Relaxed structures: amorphous Al58Si42 oxynitride with 25% N

A learned potential made each cell by melting and quenching, and DFT then relaxed it at 0 K.

A cell of the glass, with its volume free (Al23N15O46Si17), relaxed in r2SCAN+rVV10:
101
Lattice="10.6091 0 0 0 10.6091 0 0 0 10.6091" pbc="T T T"
Al 1.122 3.954 0.144
O 3.758 6.472 0.059
O 3.624 1.324 0.193
N 9.957 4.629 0.241
Al 8.386 10.351 0.16
Si 2.939 7.777 0.564
N 2.933 3.932 0.764
N 3.691 9.242 0.819
O 0.269 2.404 1.014
Al 5.565 9.566 1.061
Al 9.045 3.009 1.205
O 6.22 7.943 1.188
Si 3.825 2.536 1.283
O 8.819 7.04 1.282
N 5.573 2.607 1.392
Si 9.389 5.547 1.542
O 7.899 1.653 1.63
Al 3.49 5.447 1.636
O 0.274 8.492 1.627
O 8.03 4.563 1.808
O 5.386 5.446 1.788
O 8.471 9.677 1.78
O 2.395 7.019 1.941
Si 9.267 8.362 2.103
Al 6.396 4.063 2.2
Si 6.02 6.895 2.357
O 5.794 10.433 2.592
N 0.051 5.689 2.724
Al 6.576 1.424 2.848
O 3.313 2.133 2.764
Al 0.905 7.389 2.967
O 9.578 3.213 3.101
O 7.25 6.489 3.326
O 3.252 5.059 3.396
O 4.843 7.332 3.365
O 0.119 0.308 3.621
O 9.707 8.091 3.641
Al 10.498 1.929 3.936
O 6.274 3.321 3.866
Al 2.841 3.371 3.855
Si 10.459 4.469 3.861
O 1.114 3.283 4.082
O 1.432 8.584 4.345
Al 5.739 9.878 4.351
Al 4.074 6.21 4.461
Al 10.425 9.49 4.523
O 4.005 9.718 4.504
O 6.937 0.775 4.562
Al 6.845 6.804 4.983
O 3.881 3.399 5.222
Si 5.443 3.744 5.234
Si 2.901 8.783 5.191
O 5.565 5.449 5.265
N 6.588 8.578 5.313
N 10.033 4.884 5.393
O 9.596 2.011 5.517
O 3.215 7.236 5.467
Al 8.358 0.753 5.743
N 9.198 9.734 5.825
O 8.235 6.931 6.187
Si 7.991 8.656 6.242
Al 10.071 3.415 6.495
O 2.629 9.549 6.609
N 5.855 3.108 6.762
Al 9.571 5.894 6.799
O 1.111 3.237 6.96
N 5.282 0.072 7.346
O 7.697 1.166 7.322
Si 6.155 1.527 7.449
O 2.836 1.343 7.481
Si 3.574 10.511 7.511
O 9.217 4.326 7.776
O 7.765 8.825 7.91
Si 2.122 2.659 7.995
O 2.732 6.637 8.037
N 10.395 6.993 8.065
Si 5.116 3.658 8.214
O 3.415 3.668 8.335
Al 6.208 9.561 8.628
Si 1.288 6.681 8.727
N 5.237 5.18 8.855
Al 8.883 7.711 8.883
O 5.7 2.281 8.979
O 5.581 7.927 8.952
O 3.469 9.963 9.016
Si 6.228 6.488 9.099
Al 3.385 5.429 9.189
N 7.833 6.235 9.277
O 1.228 2.482 9.409
Al 8.679 4.55 9.459
O 1.555 5.238 9.543
O 9.388 8.954 10.013
O 9.501 0.923 10.075
O 1.594 7.821 10.069
O 7.908 3.127 10.187
N 6.586 10.515 10.274
Si 0.403 1.341 10.392
Si 3.015 10.48 10.484
N 1.329 10.583 10.497
Al 6.638 1.918 10.602
Al 0.419 9.056 10.582

A cell of the glass, with its volume free (Al23N15O44Si16), relaxed in r2SCAN+rVV10:
98
Lattice="10.4135 0 0 0 10.4135 0 0 0 10.4135" pbc="T T T"
Si 1.341 5.19 0.149
Si 4.819 8.133 0.334
O 0.37 9.056 0.28
N 1.853 3.584 0.362
O 9.587 1.47 0.511
Al 6.126 2.76 0.518
N 8.311 9.705 0.497
O 7.318 5.834 0.622
O 5.421 9.62 0.733
Al 1.013 1.901 0.908
Al 2.015 9.186 0.874
Al 3.553 3.421 1.053
Si 8.865 5.574 1.14
O 5.311 4.256 1.242
O 1.968 6.182 1.213
Si 8.33 0.813 1.333
O 6.718 1.305 1.31
O 2.156 0.521 1.39
Si 5.985 5.701 1.546
Al 9.482 8.603 1.518
N 4.862 7.012 1.703
O 8.628 4.248 2.163
N 9.325 6.862 2.17
Al 5.937 10.275 2.345
Al 3.018 6.86 2.429
N 2.459 8.605 2.632
O 0.427 2.114 2.685
O 3.524 2.929 2.683
O 8.544 0.933 2.91
O 10.168 9.423 2.939
Al 2.915 0.022 2.951
O 6.7 8.89 3.046
O 6.477 5.734 3.132
N 4.589 0.594 3.238
Al 9.897 3.476 3.203
Al 5.902 7.454 3.472
Al 10.181 0.673 3.611
O 6.099 2.94 3.626
Si 4.608 2.226 3.676
N 0.376 4.925 3.694
Si 9.772 6.281 3.747
O 3.004 5.738 3.756
Al 7.291 4.269 3.92
Al 1.064 8.787 3.965
O 1.609 0.224 4.19
O 8.7 3.201 4.487
O 0.451 7.224 4.497
Si 1.799 5.091 4.592
O 8.491 5.985 4.783
O 4.977 7.419 4.914
N 4.25 2.407 5.341
O 1.922 3.616 5.278
O 9.635 0.842 5.397
O 6.713 4.361 5.636
O 2.978 8.938 5.661
Al 8.504 2.083 5.793
O 6.845 1.312 5.934
Al 5.853 2.847 5.94
N 0.386 9.111 5.873
Al 1.841 10.242 6.015
O 1.834 5.947 6.121
Si 4.392 8.331 6.075
Si 2.845 2.615 6.189
O 7.985 9.448 6.309
Al 7.694 5.665 6.398
Al 0.744 7.426 6.52
O 5.334 9.56 6.498
Si 9.531 9.945 6.51
N 1.923 1.376 6.855
Si 6.712 10.305 6.855
O 6.589 6.848 7.042
O 8.587 2.342 7.496
Al 1.934 4.916 7.544
O 10.052 6.447 7.501
O 4.118 7.402 7.605
O 6.001 3.051 7.744
N 3.048 3.501 7.714
O 1.639 8.174 7.891
N 8.152 4.844 8.007
O 0.485 4.021 8.102
O 9.671 10.224 8.077
Si 7.588 3.292 8.326
Si 5.645 6.745 8.317
Al 1.521 2.348 8.363
O 6.734 0.103 8.454
Si 9.701 5.204 8.494
Al 4.595 3.676 8.632
Si 2.757 7.53 8.763
O 5.064 5.346 8.884
O 2.179 5.915 9.062
N 5.983 7.822 9.548
O 1.074 1.215 9.588
Al 10.057 0.041 9.733
Al 6.809 9.464 9.843
O 7.438 3.058 9.899
O 4.53 2.654 10.117
N 10.019 5.38 10.229
N 3.236 8.319 10.152

A cell of the glass, with its volume free (Al23N15O46Si17), relaxed in r2SCAN+rVV10:
101
Lattice="10.4989 0 0 0 10.4989 0 0 0 10.4989" pbc="T T T"
O 9.998 4.191 0.292
Al 7.027 7.758 0.349
O 5.386 8.122 0.33
Al 4.065 7.115 0.434
N 8.364 1.438 0.752
O 3.231 1.993 0.972
Al 4.404 0.588 1.091
Al 6.203 4.738 1.141
O 4.601 5.475 1.05
O 8.01 8.918 1.225
Si 10.046 1.245 1.296
Si 6.914 2.356 1.277
N 2.129 4.301 1.341
O 7.244 6.277 1.408
Al 9.895 8.768 1.357
O 1.209 8.933 1.449
O 3.508 9.712 1.552
Al 0.185 4.303 1.886
N 6.04 0.936 2.007
O 3.071 7.169 1.958
O 9.819 7.183 2.014
Al 7.795 10.477 1.983
N 0.516 2.369 2.086
Si 2.244 2.681 2.087
O 9.696 10.389 2.224
Al 3.258 5.413 2.288
Si 2.559 8.697 2.346
N 6.79 3.574 2.432
O 9.052 4.877 2.54
Si 8.524 6.405 2.494
Al 8.111 3.806 3.641
N 2.496 2.579 3.712
O 7.611 0.202 3.836
Si 5.942 0.673 3.776
O 9.189 2.454 3.802
O 0.557 4.483 3.798
O 3.677 5.261 3.932
O 8.022 6.971 3.948
O 2.424 8.784 3.898
O 5.149 9.803 3.942
Al 0.605 2.596 4.059
Al 8.871 1.045 4.74
O 6.127 5.479 4.721
O 0.178 0.884 4.909
N 5.491 1.832 4.905
Al 3.798 9.305 4.899
Al 3.669 2.172 4.999
Si 4.606 5.948 5.017
O 2.882 0.458 5.081
N 8.631 4.713 5.233
Si 10.357 4.903 5.242
O 4.395 7.561 5.181
Si 7.57 6.04 5.252
O 0.277 6.433 5.622
Si 1.408 0.196 5.77
O 0.918 9.176 5.976
N 0.382 3.432 6.129
O 8.091 1.758 6.156
O 3.213 3.266 6.519
Al 6.276 1.903 6.584
O 4.29 5.668 6.602
Si 0.707 7.678 6.613
O 7.338 6.775 6.661
O 3.708 9.343 6.734
Al 3.955 7.58 6.977
Al 9.282 2.809 7.057
Si 1.72 2.904 7.119
N 1.749 1.144 7.183
O 6.037 3.517 7.307
N 2.142 7.226 7.383
O 9.91 7.95 7.549
O 4.866 1.19 7.606
Al 3.411 0.17 7.823
Al 4.509 4.39 7.808
O 5.293 7.7 8.072
O 9.761 1.483 8.221
Si 6.649 6.843 8.165
N 8.92 4.052 8.337
O 7.015 1.703 8.546
Al 7.154 3.912 8.758
O 6.097 5.394 8.778
Si 2.046 6.384 8.802
Al 0.899 1.186 8.898
N 1.306 3.167 8.866
Si 9.087 8.381 8.867
O 8.405 9.823 8.851
O 3.191 5.225 9.025
O 0.586 5.757 9.043
Si 5.404 1.915 9.139
O 4.141 3.052 9.086
Si 10.329 4.295 9.245
O 2.247 10.276 9.174
Al 8.443 0.961 9.296
N 7.843 7.318 9.27
O 4.987 0.616 9.982
O 2.534 7.5 9.972
O 10.293 8.524 10.041
Al 2.774 3.688 10.072
Al 1.538 9.041 10.191
N 6.326 3.215 10.387
O 0.297 0.675 10.478

A cell of the glass, with its volume free (Al23N15O44Si16), relaxed in r2SCAN+rVV10:
98
Lattice="10.4212 0 0 0 10.4212 0 0 0 10.4212" pbc="T T T"
O 7.755 2.595 0.036
O 3.135 0.248 0.133
N 2.617 4.339 0.133
O 10.385 7.433 0.232
Al 6.094 1.818 0.286
Si 1.578 0.491 0.596
Si 4.273 4.336 0.676
Al 8.516 4.028 0.784
N 4.663 2.764 0.968
O 2.426 7.37 0.968
Si 6.605 8.385 1.209
Si 1.531 3.639 1.252
O 10.299 4.373 1.352
O 6.6 6.755 1.415
N 4.924 8.734 1.392
N 1.14 1.986 1.456
Si 0.971 7.907 1.48
N 1.054 9.635 1.648
Al 3.855 7.148 1.839
O 4.443 5.437 1.982
N 7.355 4.069 2.173
O 7.554 9.181 2.193
N 6.3 1.334 2.335
Al 4.454 1.877 2.505
Al 6.251 5.427 2.482
O 8.832 1.849 2.745
O 2.159 3.987 2.768
Si 7.393 2.55 2.861
Al 9.962 5.533 2.892
N 0.503 7.092 2.902
Al 0.027 2.317 3.073
Al 4.359 9.409 3.091
N 3.352 0.503 3.21
Al 1.621 10.334 3.223
Al 6.964 10.33 3.347
O 8.435 6.181 3.492
O 3.898 7.751 3.539
O 10.22 4.009 3.856
O 0.63 1.089 4.192
N 4.296 2.882 4.176
Si 2.919 3.905 4.212
N 5.943 5.715 4.282
O 5.428 10.126 4.324
O 7.066 2.773 4.525
Al 0.442 7.739 4.624
Si 7.42 6.518 4.679
O 1.47 9.205 4.675
O 3.264 5.357 4.754
O 7.062 8.122 4.753
O 7.858 0.131 4.928
Al 4.172 0.983 4.95
Al 5.698 3.942 4.874
Al 4.371 6.665 4.852
O 1.845 3.406 5.419
Al 0.365 4.524 5.446
Al 1.037 0.174 5.686
Al 7.175 1.52 5.814
N 0.39 6.294 5.805
N 9.481 8.511 5.845
Si 7.895 9.097 5.803
O 2.72 0.874 6.036
N 7.974 6.09 6.227
O 5.393 1.52 6.317
O 4.544 7.434 6.373
Si 9.472 6.956 6.624
O 9.802 3.838 6.669
N 5.843 4.132 6.673
Al 2.148 2.325 6.878
O 0.446 1.003 7.128
O 8 1.767 7.233
O 7.124 9.301 7.202
Si 6.981 5.226 7.302
Si 5.221 2.759 7.45
O 3.637 2.959 7.748
Si 4.53 7.056 7.927
O 1.449 3.457 8.061
Si 10.287 3.851 8.165
O 3.472 5.869 8.183
O 6.159 6.421 8.218
O 9.314 7.169 8.259
O 7.891 4.411 8.36
Si 10.076 0.899 8.607
Al 7.767 2.671 8.674
Al 2.811 4.397 8.739
O 5.958 2.433 8.83
O 9.697 2.528 8.948
O 4.432 8.303 8.949
Al 7.271 9.647 8.913
O 8.821 0.016 9.021
O 0.098 5.12 9.137
O 0.87 0.514 9.556
Si 9.693 6.431 9.642
O 5.99 0.111 9.912
Al 6.665 6.288 10.004
O 7.099 8.191 10.033
O 5.381 5.068 10.147
Al 4.418 9.573 10.178
O 8.377 5.702 10.389

A cell of the glass, with its volume free (Al23N15O46Si17), relaxed in r2SCAN+rVV10:
101
Lattice="10.5724 0 0 0 10.5724 0 0 0 10.5724" pbc="T T T"
O 7.385 4.805 0.007
O 10.233 7.664 0.097
Si 4.426 1.402 0.347
O 3.148 2.415 0.307
Si 9.728 1.441 0.359
O 5.254 8.361 0.489
O 7.795 1.322 0.735
O 4.796 4.305 1.067
N 10.062 5.066 1.082
Si 10.548 6.764 1.394
O 7.677 9.045 1.411
Al 8.069 5.513 1.459
N 5.276 0.763 1.71
Si 6.28 8.162 1.715
O 9.983 2.246 1.762
O 6.801 6.676 1.791
O 1.491 7.038 1.869
Si 6.827 1.395 2.039
O 10.087 10.112 2.447
O 2.908 5.097 2.525
O 6.678 2.881 2.555
Al 9.954 3.77 2.58
Si 4.258 4.195 2.569
O 9.456 7.125 2.564
Al 8.539 9.585 2.912
O 3.605 2.809 3.08
N 8.36 4.731 3.081
Si 2.32 6.424 3.123
O 5.732 8.791 3.104
O 7.593 0.568 3.257
O 1.612 0.898 3.254
Al 5.026 10.414 3.332
Si 0.612 10.285 3.606
Si 6.906 4.015 3.723
N 5.407 4.853 3.655
Al 2.092 2.428 3.785
O 3.62 7.278 3.777
O 0.689 3.609 3.897
O 1.288 8.855 3.89
Al 8.75 6.377 4.004
O 1.423 6.234 4.435
Al 5.255 6.468 4.427
O 8.718 8.809 4.512
O 3.601 10.021 4.455
N 5.447 1.01 4.716
O 7.136 6.749 4.652
Al 2.688 8.506 4.756
Al 7.127 1.527 4.95
O 10.476 0.067 5.083
N 7.387 3.312 5.178
Al 0.697 4.882 5.243
O 9.589 5.488 5.333
Si 4.045 0.715 5.488
O 2.839 1.945 5.552
Si 9.218 9.838 5.694
O 7.983 0.354 5.934
Al 8.374 4.453 6.208
N 5.096 6.734 6.274
Al 6.896 7.17 6.348
O 2.914 8.296 6.453
N 1.605 4.286 6.72
O 6.449 8.854 6.795
Si 2.794 3.053 6.9
O 4.235 3.783 6.929
Al 4.678 8.497 6.901
O 4.138 10.538 6.947
O 9.284 3.442 7.211
O 7.704 5.846 7.191
O 9.101 9.193 7.2
Al 4.602 5.401 7.475
Al 7.516 10.111 7.567
O 10.368 1.099 7.75
N 0.821 6.823 8.115
Al 2.32 7.89 8.098
O 7.769 1.391 8.18
N 2.589 2.027 8.245
Si 9.268 2.188 8.163
Si 1.61 5.297 8.153
O 3.126 6.013 8.284
Al 3.127 0.28 8.394
O 1.769 9.645 8.547
O 4.271 8.428 8.635
O 5.776 5.173 8.823
Al 0.359 0.06 9.033
Al 7.546 5.757 9.005
Al 9.892 7.066 9.042
O 9.374 5.359 9.116
O 8.116 7.515 9.319
N 6.717 9.906 9.345
N 1.247 4.163 9.515
Al 7.001 1.146 9.732
Si 1.974 2.581 9.731
N 9.383 2.762 9.803
Si 5.115 9.332 9.764
N 4.099 0.094 9.918
O 5.666 2.315 10.067
Si 10.167 4.274 10.064
N 9.507 10.451 10.156
O 0.918 1.384 10.255
Al 5.767 4.142 10.289
Al 8.268 9.109 10.256

A cell of the glass, with its volume free (Al23N15O46Si17), relaxed in r2SCAN+rVV10:
101
Lattice="10.5405 0 0 0 10.5405 0 0 0 10.5405" pbc="T T T"
N 9.771 4.569 0.041
O 5.875 8.38 0.232
Si 10.032 6.108 0.624
N 9.995 9.875 0.622
N 1.195 6.47 0.665
O 4.795 0.468 0.863
Si 1.052 0.064 0.976
Al 0.06 3.147 0.977
Si 5.291 4.734 1.146
Al 7.477 2.431 1.437
O 3.707 4.778 1.37
O 6.031 6.091 1.512
Al 2.17 5.331 1.805
Al 8.517 10.061 1.823
O 7.164 0.755 1.855
O 0.68 1.431 1.867
Al 6.042 7.838 1.892
O 6.116 3.479 2.014
O 9.337 6.294 2.036
O 2.042 9.843 1.993
O 9.134 2.562 2.065
O 7.774 8.509 2.12
O 1.034 4.01 2.169
Al 5.474 0.347 2.483
N 4.78 9.129 2.859
Si 3.069 9.197 3.037
Si 10.049 1.552 3.095
Al 8.515 7.237 3.242
O 4.542 1.689 3.337
O 2.406 7.774 3.322
N 9.369 0.067 3.356
Al 5.474 3.194 3.706
O 2.24 5.404 3.668
O 6.483 7.42 3.75
O 10.09 7.999 3.865
Al 1.041 3.853 3.99
N 4.89 4.887 4.052
Al 1.085 6.986 4.171
O 6.38 0.062 4.304
O 0.065 2.453 4.27
O 2.832 10.217 4.432
Al 5.817 8.92 4.481
Al 6.299 5.915 4.634
O 8.211 5.982 4.567
Si 9.675 9.495 4.59
O 0.158 5.312 4.739
Al 3.521 1.361 4.754
Si 3.394 4.819 4.761
N 2.736 3.116 5.013
N 6.445 2.733 5.156
O 8.383 8.975 5.423
O 0.266 10.073 5.531
Si 6.394 1.109 5.615
Si 9.332 5.418 5.717
O 1.523 7.695 5.745
Al 1.826 9.445 5.806
O 4.71 0.864 6.083
O 8.619 4.093 6.227
N 5.383 8.552 6.201
N 2.77 5.411 6.284
N 6.079 5.68 6.433
Al 6.9 3.973 6.481
Al 2.503 3.608 6.819
N 7.328 0.562 6.917
Al 1.229 6.436 6.932
N 9.943 6.338 7.029
Si 5.954 7.221 7.133
Al 8.035 9.418 7.092
Al 4.439 9.877 7.092
N 2.682 9.87 7.283
O 1.021 3.316 7.575
O 7.425 7.769 7.704
Al 3.766 5.788 7.805
O 6.421 3.053 7.979
O 3.875 3.955 8.035
O 0.329 0.787 8.079
Al 8.698 6.66 8.317
Al 7.565 1.62 8.378
Si 0.211 2.303 8.535
O 9.089 2.707 8.527
O 2.135 6.416 8.538
N 4.897 7.024 8.464
O 9.124 9.34 8.488
Al 1.623 10.3 8.613
O 7.879 5.205 8.785
Si 5.072 3.249 8.917
O 4.841 9.734 8.93
O 4.557 1.757 9.19
O 0.924 8.552 9.3
Si 8.57 4.013 9.588
O 6.9 0.636 9.658
Si 4.764 8.185 9.669
Si 9.879 8.89 9.801
Si 5.32 0.493 9.926
Si 1.897 7.313 9.925
O 9.386 7.253 9.99
O 0.647 2.469 10.056
O 5.356 4.256 10.12
O 1.971 0.223 10.225
O 7.588 3.009 10.377
O 3.299 7.965 10.364
